Relaxed point defects in TiTaN (P4/nmm)

Each is one defect in a periodic cell, named by the atoms that it adds and removes. Nearby atoms may have rearranged, and its site needn't be the most stable one. Unless it was free, the lattice is the bulk crystal's, which may come from another functional.

One N vacancy (N19Ta20Ti20), relaxed in r2SCAN:
59
Lattice="2.9543 8.8628 0 8.8628 -2.9543 0 2.9543 2.9543 -8.7015" pbc="T T T"
Ti 9.6 0.739 -7.719
Ti 3.695 3.701 -7.715
Ti 6.648 3.728 -7.721
Ti 9.594 3.696 -7.71
Ti 12.586 3.695 -7.718
Ti 9.568 6.649 -7.72
Ti 12.562 6.646 -7.709
Ti 6.647 9.57 -7.72
Ti 9.598 9.598 -7.712
N 5.17 2.218 -7.607
N 8.119 2.216 -7.606
N 11.076 2.222 -7.61
N 5.164 5.168 -7.607
N 8.127 5.168 -7.601
N 11.076 5.172 -7.601
Ti 6.644 6.648 -7.598
N 5.166 8.131 -7.6
N 8.128 8.129 -7.601
N 11.078 8.121 -7.605
N 14.038 8.126 -7.61
Ta 2.226 2.232 -5.493
Ta 5.172 2.217 -5.498
Ta 8.114 2.201 -5.485
Ta 11.059 2.228 -5.494
Ta 5.152 5.158 -5.474
Ta 8.132 5.156 -5.467
Ta 11.076 5.166 -5.491
Ta 5.153 8.142 -5.466
Ta 8.142 8.149 -5.468
Ta 11.099 8.114 -5.487
Ta 3.69 3.699 -3.282
Ta 6.665 0.728 -3.23
Ta 9.621 0.741 -3.21
Ta 3.692 0.763 -3.212
Ta 6.626 3.691 -3.209
Ta 9.585 3.698 -3.23
Ta 3.689 6.633 -3.21
Ta 9.602 6.647 -3.207
Ta 12.551 6.639 -3.231
Ta 6.653 6.662 -3.233
N 0.743 0.749 -1.091
N 3.691 0.748 -1.099
N 6.639 0.744 -1.089
N 9.609 0.742 -1.097
N 6.638 3.691 -1.097
N 9.608 3.689 -1.088
N 3.694 6.641 -1.098
N 6.641 6.639 -1.094
N 9.601 6.647 -1.1
Ti 5.16 -0.725 -0.997
Ti 8.136 -0.728 -0.996
Ti 2.213 2.21 -1.014
Ti 5.178 2.214 -1.014
Ti 8.123 2.216 -0.991
Ti 2.205 5.175 -1.011
Ti 5.171 5.18 -1.012
Ti 8.111 5.16 -0.997
Ti 11.087 5.158 -0.997
Ti 5.171 8.127 -0.994
